Relaxed structures from a DFT study of one Ar atom in amorphous SiO2 of ordinary density, built by bond switching

They can include metastable forms, forms that only their symmetry keeps from distorting, and reference structures, such as a clean host or a free molecule. Many lattices were held, and may come from another functional. Learned potentials proposed many of the starting structures, and made any amorphous part.

A cell of the film (72 O and 36 Si atoms), relaxed in r2SCAN+rVV10:
108
Lattice="12.2998 -0.1893 0.2126 -0.1886 11.4573 0.0332 0.2144 0.0324 11.7593" pbc="T T T"
Si 1.792 5.149 0.373
O 5.408 11.349 0.368
O 2.462 6.607 0.57
O 6.723 9.041 0.633
O 8.17 -0.064 0.704
Si 9.783 -0.103 0.725
O 10.014 9.823 0.969
O 0.334 5.04 1.113
Si 6.118 7.592 1.072
Si 6.62 10.601 1.104
O 2.805 4.106 1.154
Si 10.549 8.323 1.151
O 4.615 7.794 1.621
Si 1.149 9.284 1.578
O 10.378 0.758 1.921
Si 3.163 7.178 1.924
O 11.992 8.396 1.881
O 9.567 7.514 2.133
O 1.211 10.808 2.143
O 7.015 6.992 2.275
O 2.214 8.391 2.418
O 6.273 10.652 2.679
O 11.308 3.012 2.776
Si 2.885 4.347 2.777
Si 12.264 4.297 2.815
O 3.278 5.925 2.975
Si 8.294 7.511 3.125
Si 10.946 1.5 3.211
O 1.37 4.073 3.302
Si 1.274 0.04 3.582
O 3.796 3.325 3.629
O 11.604 5.45 3.734
O 8.016 9.002 3.719
O 12.227 0.737 3.827
O 2.506 1.023 3.961
Si 6.863 10.087 4.072
O 9.774 1.5 4.295
O 8.555 6.529 4.365
O 1.016 10.249 4.634
Si 3.234 2.255 4.735
O 0.622 7.601 4.665
O 7.528 11.335 4.847
O 5.658 9.359 4.89
O 3.027 8.511 5.136
Si 8.531 1.201 5.247
Si 12.043 6.094 5.16
O 7.6 2.544 5.269
Si 1.429 8.843 5.301
O 4.502 1.695 5.594
O 2.209 3.016 5.738
O 0.613 5.213 5.797
Si 4.327 9.214 5.803
Si 9.098 6.293 5.867
O 10.697 6.522 5.954
O 8.822 4.739 6.223
O 3.783 10.682 6.177
Si 7.605 3.694 6.416
O 6.244 4.54 6.537
Si 1.137 3.897 6.562
Si 4.631 0.555 6.745
O 9.132 1.002 6.743
O 0.97 8.985 6.845
O 8.34 7.314 6.877
O 6.164 0.215 7.21
O 12.157 2.764 7.166
O 4.695 8.427 7.172
O 4.302 5.855 7.476
O 7.732 2.936 7.848
Si 5.372 4.731 7.886
O 7.676 9.666 7.932
O 3.742 0.966 8.033
O 1.821 4.354 7.966
Si 4.021 7.298 8.129
Si 8.753 1.724 8.153
O 4.669 3.35 8.249
Si 8.274 8.18 8.245
O 2.438 7.391 8.271
Si 1.271 8.485 8.341
Si 6.819 10.943 8.453
Si 11.629 2.243 8.608
O 11.962 0.672 8.804
O 10.046 2.412 8.808
O 9.732 8.118 8.922
O 8.044 0.581 9.049
Si 4.043 2.154 9.096
O 6.167 5.23 9.224
O 12.285 7.579 9.226
O 1.806 9.751 9.184
O 7.316 7.547 9.354
Si 1.61 3.802 9.471
O 4.711 7.38 9.596
O 5.765 10.565 9.626
O 2.661 2.607 9.783
O 12.389 3.067 9.787
Si 10.987 8.266 9.905
Si 6.131 6.676 9.968
O 11.285 9.834 9.96
Si 11.853 -0.104 10.216
O 5.118 1.597 10.17
O 1.864 4.95 10.56
Si 1.957 10.447 10.626
Si 5.137 0.045 10.651
O 0.994 0.127 10.753
O 3.418 11.054 10.782
O 10.662 0.511 11.126
O 10.788 7.693 11.417
O 6.314 6.609 11.569
O 1.753 9.337 11.774

A cell of the film with one added Ar (1 Ar, 72 O and 36 Si atoms), relaxed in r2SCAN+rVV10:
109
Lattice="12.2998 -0.1893 0.2126 -0.1886 11.4573 0.0332 0.2144 0.0324 11.7593" pbc="T T T"
Si 1.781 5.14 0.375
O 5.403 11.351 0.372
O 2.455 6.595 0.573
O 6.713 9.037 0.634
O 8.164 -0.071 0.705
Si 9.777 -0.107 0.728
O 10.014 9.821 0.976
O 0.323 5.032 1.115
Si 6.115 7.586 1.074
Si 6.613 10.598 1.105
O 2.791 4.092 1.155
Si 10.545 8.32 1.152
O 4.61 7.783 1.619
Si 1.149 9.274 1.58
O 10.368 0.76 1.921
Si 3.16 7.166 1.925
O 11.991 8.388 1.876
O 9.564 7.511 2.136
O 1.209 10.797 2.151
O 7.012 6.99 2.279
O 2.209 8.377 2.42
O 6.265 10.651 2.68
O 11.299 3.009 2.783
Si 2.876 4.336 2.777
Si 12.254 4.294 2.819
O 3.278 5.912 2.974
Si 8.291 7.511 3.127
Si 10.939 1.495 3.213
O 1.362 4.071 3.306
Si 1.266 0.03 3.588
O 3.786 3.311 3.626
O 11.595 5.448 3.737
O 8.012 9.003 3.718
O 12.219 0.727 3.825
O 2.497 1.012 3.971
Si 6.857 10.085 4.072
O 9.769 1.493 4.299
O 8.55 6.53 4.368
O 1.004 10.241 4.642
Si 3.227 2.246 4.739
O 0.621 7.592 4.672
O 7.518 11.335 4.848
O 5.653 9.356 4.89
O 3.023 8.507 5.139
Si 8.524 1.199 5.25
Si 12.036 6.09 5.164
O 7.597 2.545 5.271
Si 1.425 8.836 5.308
O 4.497 1.689 5.597
O 2.204 3.011 5.74
O 0.601 5.204 5.801
Si 4.324 9.211 5.805
Si 9.094 6.295 5.869
O 10.692 6.524 5.957
O 8.819 4.739 6.225
O 3.779 10.678 6.182
Si 7.603 3.695 6.418
O 6.242 4.54 6.539
Si 1.131 3.89 6.564
Si 4.628 0.55 6.749
O 9.123 0.998 6.747
O 8.333 7.316 6.879
O 0.971 8.977 6.853
O 6.162 0.21 7.212
O 12.154 2.753 7.168
O 4.697 8.425 7.173
O 4.302 5.855 7.484
O 7.73 2.938 7.851
Si 5.372 4.729 7.89
O 7.673 9.663 7.945
O 3.742 0.964 8.037
O 1.813 4.35 7.967
Si 4.028 7.299 8.136
Si 8.747 1.722 8.156
Si 8.278 8.177 8.25
O 4.666 3.35 8.25
O 2.446 7.396 8.288
Si 1.276 8.486 8.351
Si 6.815 10.94 8.459
Si 11.625 2.235 8.61
O 11.96 0.665 8.809
O 10.042 2.406 8.809
O 9.742 8.114 8.911
O 8.037 0.581 9.054
Si 4.041 2.154 9.098
O 6.172 5.225 9.226
O 12.293 7.577 9.24
O 1.803 9.759 9.187
O 7.335 7.536 9.367
Si 1.604 3.797 9.473
O 4.728 7.382 9.599
O 5.759 10.566 9.631
O 2.657 2.605 9.783
O 12.383 3.061 9.789
Si 10.988 8.263 9.907
Si 6.143 6.669 9.972
O 11.281 9.832 9.967
Si 11.848 -0.107 10.222
O 5.118 1.601 10.173
O 1.853 4.944 10.563
Si 1.954 10.449 10.632
Si 5.133 0.049 10.655
O 0.986 0.124 10.765
O 3.412 11.065 10.786
O 10.654 0.509 11.128
O 10.78 7.691 11.418
Ar 9.383 4.536 11.523
O 6.318 6.599 11.574
O 1.76 9.335 11.778

A cell of the film with one added Ar (1 Ar, 72 O and 36 Si atoms), relaxed in r2SCAN+rVV10:
109
Lattice="12.2998 -0.1893 0.2126 -0.1886 11.4573 0.0332 0.2144 0.0324 11.7593" pbc="T T T"
Si 1.791 5.143 0.369
O 5.405 11.357 0.368
O 2.466 6.599 0.565
O 6.718 9.046 0.632
O 8.167 -0.062 0.696
Si 9.78 -0.1 0.721
O 10.015 9.828 0.969
O 2.802 4.096 1.148
O 0.334 5.038 1.11
Si 6.118 7.595 1.07
Si 10.546 8.326 1.147
Si 6.617 10.607 1.101
Ar 6.58 3.17 1.559
O 4.614 7.792 1.615
Si 1.152 9.278 1.574
O 10.369 0.764 1.918
Si 3.165 7.171 1.919
O 11.993 8.394 1.87
O 9.566 7.519 2.132
O 1.213 10.801 2.144
O 7.014 6.996 2.274
O 2.211 8.38 2.413
O 6.27 10.662 2.675
O 11.31 3.012 2.775
Si 2.886 4.34 2.771
Si 12.264 4.298 2.813
O 3.286 5.917 2.967
Si 8.293 7.518 3.123
Si 10.944 1.501 3.207
O 1.371 4.075 3.3
Si 1.27 0.034 3.582
O 3.793 3.315 3.623
O 11.603 5.45 3.732
O 8.014 9.01 3.714
O 12.223 0.732 3.82
O 2.502 1.016 3.964
Si 6.86 10.095 4.067
O 9.774 1.505 4.292
O 8.554 6.536 4.363
O 1.007 10.246 4.636
Si 3.232 2.249 4.733
O 0.626 7.596 4.666
O 7.524 11.343 4.842
O 5.656 9.367 4.885
O 3.027 8.514 5.133
Si 8.529 1.208 5.243
Si 12.041 6.093 5.158
O 7.599 2.553 5.264
Si 1.428 8.841 5.303
O 4.501 1.692 5.591
O 2.208 3.014 5.734
O 0.607 5.208 5.796
Si 4.327 9.217 5.8
Si 9.098 6.3 5.863
O 10.697 6.528 5.95
O 8.823 4.745 6.218
O 3.78 10.682 6.181
Si 7.606 3.702 6.411
O 6.246 4.548 6.535
Si 1.136 3.893 6.559
Si 4.632 0.554 6.745
O 9.128 1.007 6.739
O 0.973 8.982 6.847
O 8.339 7.321 6.873
O 6.166 0.215 7.206
O 12.158 2.758 7.163
O 4.7 8.428 7.167
O 4.304 5.858 7.48
O 7.733 2.944 7.844
Si 5.376 4.735 7.886
O 7.677 9.669 7.937
O 3.747 0.968 8.033
O 1.819 4.353 7.962
Si 8.751 1.729 8.149
Si 4.029 7.303 8.13
O 4.672 3.353 8.245
Si 8.28 8.183 8.243
O 2.447 7.399 8.279
Si 1.277 8.489 8.344
Si 6.819 10.947 8.453
Si 11.629 2.239 8.605
O 11.962 0.669 8.802
O 10.046 2.413 8.804
O 9.742 8.12 8.909
O 8.042 0.588 9.046
Si 4.046 2.159 9.094
O 6.172 5.23 9.225
O 12.294 7.581 9.233
O 1.807 9.762 9.181
O 7.332 7.544 9.357
Si 1.609 3.8 9.467
O 4.726 7.388 9.594
O 5.764 10.573 9.626
O 2.663 2.609 9.78
O 12.389 3.062 9.784
Si 10.99 8.267 9.903
Si 6.141 6.677 9.967
O 11.286 9.835 9.964
Si 11.853 -0.103 10.216
O 5.122 1.607 10.171
O 1.86 4.948 10.557
Si 1.959 10.453 10.626
Si 5.137 0.054 10.65
O 0.992 0.129 10.757
O 3.417 11.067 10.781
O 10.66 0.515 11.123
O 10.78 7.694 11.413
O 6.322 6.609 11.568
O 1.762 9.339 11.771

A cell of the film with one added Ar (1 Ar, 72 O and 36 Si atoms), relaxed in r2SCAN+rVV10:
109
Lattice="12.2998 -0.1893 0.2126 -0.1886 11.4573 0.0332 0.2144 0.0324 11.7593" pbc="T T T"
Si 1.792 5.142 0.377
O 5.407 11.357 0.367
O 2.458 6.601 0.571
O 6.718 9.045 0.636
O 8.168 -0.062 0.716
Si 9.78 -0.104 0.731
O 10.011 9.821 0.964
O 0.335 5.029 1.118
Si 6.119 7.593 1.073
Si 10.55 8.324 1.148
Si 6.614 10.605 1.107
O 2.807 4.102 1.159
O 4.614 7.792 1.617
Si 1.149 9.286 1.573
O 10.382 0.749 1.93
Si 3.162 7.177 1.922
O 11.991 8.4 1.881
O 9.568 7.513 2.129
O 1.212 10.812 2.134
O 7.016 6.993 2.277
O 2.213 8.392 2.412
O 6.256 10.659 2.68
O 11.32 3 2.786
Si 2.889 4.348 2.782
Si 12.268 4.29 2.822
O 3.279 5.928 2.976
Si 8.296 7.52 3.121
Si 10.95 1.49 3.221
O 1.376 4.073 3.31
Si 1.285 0.037 3.577
O 3.802 3.331 3.636
O 11.606 5.444 3.738
O 8.014 9.016 3.697
O 12.224 0.716 3.842
O 2.507 1.033 3.949
Si 6.861 10.094 4.067
O 9.774 1.503 4.3
O 8.56 6.548 4.368
O 1.061 10.241 4.622
Si 3.235 2.256 4.736
O 0.625 7.598 4.67
O 7.521 11.345 4.841
O 5.67 9.355 4.896
O 3.047 8.489 5.134
Si 8.523 1.211 5.245
Si 12.045 6.091 5.164
O 7.59 2.552 5.263
Si 1.452 8.833 5.296
O 4.501 1.688 5.592
O 2.208 3.009 5.742
O 0.619 5.211 5.8
Si 4.338 9.206 5.806
Si 9.099 6.296 5.868
Ar 10.39 9.799 5.892
O 10.7 6.51 5.961
O 8.815 4.74 6.213
O 3.784 10.673 6.173
Si 7.595 3.701 6.41
O 6.236 4.548 6.534
Si 1.137 3.893 6.564
Si 4.63 0.547 6.742
O 9.117 1.021 6.744
O 0.999 8.988 6.84
O 8.335 7.308 6.885
O 6.164 0.21 7.206
O 12.153 2.764 7.166
O 4.703 8.428 7.181
O 4.299 5.858 7.484
O 7.718 2.949 7.847
Si 5.369 4.733 7.888
O 7.676 9.666 7.941
O 3.744 0.962 8.029
O 1.818 4.35 7.969
Si 4.026 7.301 8.139
Si 8.74 1.738 8.155
O 4.665 3.351 8.245
Si 8.275 8.179 8.25
O 2.445 7.398 8.289
Si 1.281 8.494 8.34
Si 6.817 10.944 8.455
Si 11.619 2.246 8.607
O 11.945 0.673 8.802
O 10.036 2.424 8.807
O 9.733 8.113 8.922
O 8.036 0.589 9.048
Si 4.041 2.153 9.091
O 6.169 5.229 9.225
O 12.29 7.59 9.217
O 1.805 9.766 9.18
O 7.321 7.546 9.362
Si 1.607 3.795 9.473
O 4.719 7.381 9.605
O 5.761 10.568 9.627
O 2.657 2.599 9.778
O 12.384 3.063 9.788
Si 10.99 8.269 9.902
Si 6.137 6.673 9.973
O 11.277 9.839 9.958
Si 11.844 -0.1 10.216
O 5.118 1.601 10.167
O 1.863 4.939 10.566
Si 1.953 10.456 10.625
Si 5.134 0.05 10.651
O 0.986 0.132 10.751
O 3.414 11.064 10.787
O 10.656 0.515 11.131
O 10.798 7.693 11.414
O 6.321 6.605 11.573
O 1.748 9.34 11.768

A cell of the film with one added Ar (1 Ar, 72 O and 36 Si atoms), relaxed in r2SCAN+rVV10:
109
Lattice="12.2998 -0.1893 0.2126 -0.1886 11.4573 0.0332 0.2144 0.0324 11.7593" pbc="T T T"
O 1.594 9.318 0.07
O 5.424 11.355 0.347
Si 1.794 5.19 0.412
O 2.438 6.658 0.615
O 6.729 9.044 0.621
O 8.199 -0.083 0.687
Si 9.815 -0.066 0.691
Ar 1.077 1.972 0.771
O 10.115 9.894 1.024
O 0.334 5.059 1.147
Si 6.109 7.6 1.051
Si 6.635 10.607 1.088
O 2.856 4.199 1.195
Si 10.569 8.362 1.157
O 4.62 7.819 1.632
Si 1.158 9.287 1.617
O 10.393 0.903 1.814
O 12.018 8.361 1.877
Si 3.169 7.214 1.963
O 9.56 7.567 2.121
O 7.024 6.976 2.23
O 1.177 10.802 2.198
O 2.23 8.424 2.475
O 6.273 10.67 2.661
Si 2.896 4.404 2.821
O 11.267 3.082 2.884
Si 12.259 4.34 2.857
O 3.29 5.979 3.033
Si 8.281 7.517 3.103
Si 10.906 1.539 3.187
O 1.376 4.122 3.329
Si 1.226 0.076 3.614
O 3.793 3.362 3.664
O 7.967 8.991 3.715
O 12.162 0.747 3.819
O 11.606 5.51 3.754
O 2.447 1.082 3.974
Si 6.818 10.079 4.063
O 9.689 1.44 4.214
O 8.558 6.529 4.335
O 0.555 7.678 4.683
O 0.978 10.321 4.704
Si 3.207 2.291 4.757
O 5.596 9.351 4.857
O 7.469 11.31 4.876
Si 8.491 1.181 5.228
O 7.57 2.53 5.249
Si 12.021 6.147 5.186
O 2.96 8.535 5.166
Si 1.373 8.898 5.343
O 4.469 1.701 5.603
O 2.202 3.069 5.767
O 0.62 5.285 5.823
Si 9.071 6.293 5.847
Si 4.285 9.215 5.802
O 10.664 6.54 5.979
O 8.813 4.729 6.178
O 3.767 10.687 6.187
Si 7.598 3.687 6.386
O 6.244 4.537 6.511
Si 1.132 3.96 6.584
O 9.135 1.018 6.712
Si 4.613 0.56 6.75
O 8.279 7.3 6.848
O 0.899 9.02 6.885
O 6.151 0.225 7.205
O 12.142 2.834 7.169
O 4.655 8.408 7.16
O 4.292 5.825 7.416
O 7.733 2.943 7.825
Si 5.365 4.718 7.855
O 7.69 9.677 7.908
O 3.725 0.959 8.042
O 1.808 4.396 7.998
Si 8.757 1.733 8.128
O 2.367 7.291 8.135
Si 3.961 7.252 8.073
O 4.674 3.33 8.217
Si 8.218 8.162 8.22
Si 1.239 8.409 8.331
Si 6.823 10.948 8.434
Si 11.627 2.269 8.599
O 11.964 0.693 8.737
O 10.041 2.422 8.798
O 9.656 7.998 8.932
O 8.05 0.587 9.022
Si 4.04 2.157 9.089
O 6.134 5.23 9.204
O 12.247 7.525 9.229
O 1.893 9.581 9.218
O 7.189 7.591 9.297
Si 1.606 3.824 9.496
O 4.6 7.327 9.567
O 5.774 10.567 9.612
O 2.67 2.633 9.781
O 12.39 3.065 9.797
O 11.202 9.815 9.769
Si 6.049 6.68 9.938
Si 10.937 8.238 9.864
Si 11.64 11.301 10.136
O 5.118 1.602 10.163
Si 5.142 0.047 10.634
O 1.859 4.957 10.603
Si 1.989 10.373 10.607
O 0.782 11.45 10.653
O 3.418 11.059 10.754
O 10.671 0.47 11.05
O 10.772 7.763 11.411
O 6.259 6.633 11.536

A cell of the film with one added Ar (1 Ar, 72 O and 36 Si atoms), relaxed in r2SCAN+rVV10:
109
Lattice="12.2998 -0.1893 0.2126 -0.1886 11.4573 0.0332 0.2144 0.0324 11.7593" pbc="T T T"
Si 1.809 5.131 0.372
O 5.426 11.343 0.374
O 2.482 6.588 0.567
O 6.738 9.031 0.64
O 8.188 -0.074 0.687
Si 9.8 -0.115 0.725
O 10.027 9.809 0.96
O 0.351 5.024 1.111
Si 6.139 7.58 1.077
Si 10.564 8.309 1.143
Si 6.641 10.594 1.103
O 2.82 4.086 1.153
O 4.633 7.774 1.62
Si 1.167 9.268 1.568
O 10.378 0.733 1.938
Si 3.181 7.159 1.922
O 12.009 8.382 1.868
O 9.585 7.501 2.129
O 1.228 10.79 2.14
O 7.033 6.982 2.283
O 2.229 8.374 2.409
Si -0.019 4.468 2.6
O 6.305 10.657 2.679
O 11.328 2.992 2.766
Si 2.9 4.328 2.776
O 3.292 5.907 2.974
Si 8.316 7.503 3.126
Si 10.964 1.485 3.214
O 1.386 4.05 3.3
Si 1.292 0.02 3.579
O 3.81 3.306 3.629
O 11.623 5.43 3.736
O 8.04 8.996 3.717
O 12.244 0.717 3.825
O 2.524 1.002 3.961
Si 6.891 10.084 4.071
O 9.801 1.502 4.308
O 8.58 6.522 4.367
O 1.034 10.228 4.63
Si 3.25 2.235 4.735
O 0.651 7.579 4.664
O 5.681 9.36 4.883
O 7.557 11.328 4.85
O 3.055 8.499 5.127
Si 12.065 6.077 5.159
Si 8.556 1.197 5.254
O 7.622 2.538 5.276
Si 1.456 8.824 5.297
O 4.519 1.678 5.594
O 2.224 2.993 5.738
O 0.632 5.194 5.798
Si 4.352 9.205 5.797
Si 9.123 6.286 5.868
O 10.722 6.513 5.953
O 8.845 4.733 6.227
O 3.801 10.667 6.183
Si 7.627 3.689 6.421
O 6.266 4.534 6.542
Si 1.154 3.877 6.563
Si 4.652 0.54 6.747
O 9.153 0.995 6.751
O 1.007 8.963 6.844
O 8.365 7.308 6.878
O 6.187 0.199 7.209
O 12.173 2.748 7.169
O 4.731 8.415 7.161
O 4.327 5.848 7.493
O 7.752 2.931 7.854
Si 5.399 4.724 7.894
O 7.693 9.65 7.945
O 3.77 0.957 8.037
O 1.839 4.337 7.965
Si 4.064 7.299 8.136
Si 8.77 1.717 8.16
Si 8.313 8.171 8.249
O 4.693 3.344 8.255
O 2.485 7.404 8.301
Si 1.309 8.488 8.347
Si 6.838 10.931 8.457
Si 11.646 2.229 8.612
O 11.978 0.658 8.808
O 10.063 2.402 8.817
O 9.784 8.128 8.895
O 8.06 0.572 9.053
Si 4.067 2.146 9.099
O 6.202 5.22 9.228
O 12.327 7.58 9.238
O 1.826 9.771 9.175
O 7.391 7.519 9.378
Si 1.63 3.787 9.472
O 4.777 7.391 9.591
O 5.783 10.558 9.631
O 2.684 2.595 9.784
O 12.409 3.051 9.79
Si 11.021 8.261 9.906
Si 6.182 6.665 9.973
O 11.315 9.829 9.989
Si 11.879 -0.106 10.227
O 5.142 1.592 10.175
O 1.882 4.935 10.559
Si 1.978 10.449 10.626
Si 5.158 0.04 10.656
O 1.02 0.134 10.761
O 3.44 11.05 10.79
O 10.69 0.514 11.137
O 10.799 7.675 11.41
O 6.347 6.594 11.576
O 1.77 9.328 11.763
Ar 9.328 3.877 11.852

A cell of the film with one added Ar (1 Ar, 72 O and 36 Si atoms), relaxed in r2SCAN+rVV10:
109
Lattice="11.4736 -0.0579 0.1384 -0.0578 11.8644 0.1829 0.1383 0.1832 11.6445" pbc="T T T"
O 4.304 7.301 0.311
O 5.995 10.323 0.28
O 9.35 9.669 0.511
Ar 1.522 5.221 0.601
Si 4.94 3.145 0.724
O 6.521 2.849 0.786
O 9.522 4.34 0.752
Si 0.624 1.037 0.887
O 11.333 2.39 0.925
O 11.01 11.617 0.976
O 8.815 1.807 1.069
O 4.769 4.619 1.381
Si 9.924 2.939 1.471
O 4.117 2.041 1.591
O 2.152 8.301 1.585
Si 3.704 7.87 1.684
Si 10.228 10.38 1.656
Si 5.707 10.216 1.862
O 4.505 9.192 2.129
O 11.268 9.283 2.218
O 1.28 0.823 2.329
O 5.367 11.692 2.385
Si 1.199 8.933 2.735
O 6.962 9.646 2.69
Si 4.623 1.075 2.8
Si 4.86 5.41 2.803
O 3.856 6.669 2.767
O 9.254 10.875 2.867
O 10.13 3.205 3.037
O 6.348 6.001 3.183
O 1.91 10.248 3.355
O 3.41 0.543 3.724
O 5.64 1.939 3.7
O 8.912 5.423 3.717
Si 8.164 9.979 3.686
Si 1.862 11.825 3.711
O 1.014 7.792 3.857
O 4.468 4.343 3.978
Si 10.107 4.397 4.111
O 8.893 8.59 4.136
O 11.469 5.278 4.191
Si 7.414 5.482 4.297
Si 5.51 3.262 4.611
O 6.962 3.966 4.668
Si 0.409 6.685 4.85
O 1.042 0.176 4.863
O 7.64 10.652 5.088
O 10.826 9.919 5.275
O 9.851 3.65 5.512
Si 9.809 8.658 5.482
O 9.998 0.539 5.66
O 7.47 6.301 5.71
O 10.566 7.265 5.715
O 1.441 6.334 6.025
Si 11.191 11.353 5.955
O 5.053 2.797 6.082
O 7.439 1.757 6.353
Si 8.849 1.015 6.726
O 8.851 9.011 6.745
Si 7.764 10.208 6.672
O 5.338 0.285 6.825
Si 5.93 1.774 6.976
Si 9.797 3.642 7.117
Si 7.483 5.773 7.25
O 3.659 6.326 7.332
O 6.355 9.777 7.327
O 0.12 11.07 7.337
Si 2.078 6.649 7.462
O 8.607 4.646 7.556
O 6.025 5.155 7.562
O 8.308 11.472 7.552
O 9.553 2.127 7.67
O 11.245 4.081 7.656
O 3.796 10.184 7.734
O 1.976 8.219 7.839
Si 5.255 10.827 7.926
Si 4.607 5.428 8.266
O 7.735 6.992 8.264
O 5.757 2.213 8.542
O 3.867 4.028 8.5
O 1.384 5.787 8.658
Si 2.836 9.301 8.683
Si 0.414 11.107 8.918
Si 0.388 4.54 8.955
O 0.67 0.801 9.099
O 3.216 1.641 9.2
Si 4.406 2.736 9.294
O 1.748 10.289 9.353
O 5.607 11.223 9.466
O 1.177 3.308 9.647
O 4.793 6.137 9.708
O 3.85 8.606 9.738
Si 1.719 1.787 9.816
Si 7.866 7.282 9.845
O 10.653 10.401 9.842
O 10.588 4.92 9.999
O 9.115 8.267 10.095
O 8.058 10.631 10.115
O 6.475 7.974 10.347
Si 4.896 7.578 10.424
O 8.455 3.276 10.475
Si 9.353 9.794 10.549
O 8.185 5.899 10.633
Si 6.712 11.309 10.65
O 4.639 3.192 10.825
Si 9.224 4.682 10.835
O 7.158 0.96 10.906
O 1.863 1.309 11.36
Si 7.801 2.267 11.591

A cell of the film with one added Ar (1 Ar, 72 O and 36 Si atoms), relaxed in r2SCAN+rVV10:
109
Lattice="11.4736 -0.0579 0.1384 -0.0578 11.8644 0.1829 0.1383 0.1832 11.6445" pbc="T T T"
O 4.255 7.257 0.281
O 6.032 10.329 0.294
O 9.344 9.678 0.507
Si 4.953 3.13 0.723
O 6.536 2.854 0.791
O 9.532 4.357 0.753
Si 0.617 1.046 0.892
O 11.354 2.416 0.932
O 10.98 11.641 1.002
O 8.836 1.821 1.072
O 4.764 4.602 1.377
Si 9.94 2.958 1.473
O 4.135 2.016 1.583
O 2.118 8.278 1.576
Si 3.672 7.844 1.652
Si 10.204 10.39 1.666
Si 5.699 10.192 1.863
O 4.481 9.173 2.061
O 11.252 9.301 2.229
O 1.285 0.83 2.328
O 5.359 11.66 2.408
O 3.83 6.646 2.737
Si 1.188 8.938 2.731
O 6.924 9.603 2.722
Si 4.628 1.061 2.804
Si 4.848 5.399 2.795
O 9.209 10.86 2.869
O 10.134 3.22 3.04
O 6.33 6.004 3.184
O 1.92 10.252 3.332
O 3.409 0.546 3.729
O 5.647 1.931 3.697
O 8.902 5.433 3.712
Si 8.135 9.958 3.703
Si 1.866 11.825 3.705
O 1.007 7.815 3.871
O 4.462 4.332 3.971
Si 10.103 4.416 4.11
O 11.462 5.3 4.185
O 8.88 8.578 4.155
Si 7.404 5.487 4.293
Si 5.51 3.257 4.604
O 6.958 3.969 4.659
O 1.045 0.164 4.857
Si 0.407 6.698 4.854
O 7.62 10.636 5.108
Ar 4.574 8.492 5.165
O 10.812 9.923 5.271
O 9.853 3.671 5.513
Si 9.803 8.659 5.495
O 10.006 0.55 5.652
O 7.467 6.302 5.709
O 10.567 7.271 5.731
O 1.444 6.334 6.02
Si 11.19 11.353 5.95
O 5.057 2.791 6.076
O 7.45 1.768 6.347
Si 8.859 1.027 6.721
Si 7.767 10.212 6.697
O 5.363 0.283 6.828
O 8.854 9.014 6.764
Si 5.942 1.777 6.972
Si 9.805 3.655 7.117
Si 7.481 5.773 7.249
O 3.661 6.301 7.319
O 0.118 11.065 7.331
O 6.374 9.788 7.391
O 6.03 5.133 7.544
Si 2.087 6.646 7.455
O 8.619 4.662 7.562
O 8.325 11.485 7.552
O 9.562 2.139 7.665
O 11.255 4.088 7.656
O 2.002 8.222 7.817
O 3.798 10.219 7.756
Si 5.264 10.845 7.955
Si 4.614 5.409 8.251
O 7.707 6.994 8.267
O 5.766 2.212 8.538
O 3.871 4.013 8.5
O 1.394 5.793 8.657
Si 2.841 9.306 8.678
Si 0.413 11.105 8.912
Si 0.4 4.544 8.956
O 0.676 0.801 9.085
O 3.222 1.631 9.206
Si 4.414 2.724 9.294
O 1.74 10.275 9.35
O 5.6 11.253 9.495
O 1.188 3.309 9.647
O 4.812 6.129 9.683
O 3.86 8.602 9.721
Si 1.721 1.783 9.813
Si 7.859 7.286 9.847
O 10.651 10.407 9.842
O 10.604 4.927 10.002
O 9.106 8.275 10.089
O 8.057 10.638 10.102
Si 4.891 7.563 10.412
O 6.47 7.969 10.369
O 8.471 3.283 10.476
Si 9.35 9.8 10.544
O 8.194 5.904 10.629
Si 6.725 11.323 10.661
O 4.655 3.177 10.823
Si 9.237 4.691 10.834
O 7.18 0.969 10.915
O 1.848 1.294 11.355
Si 7.821 2.278 11.596
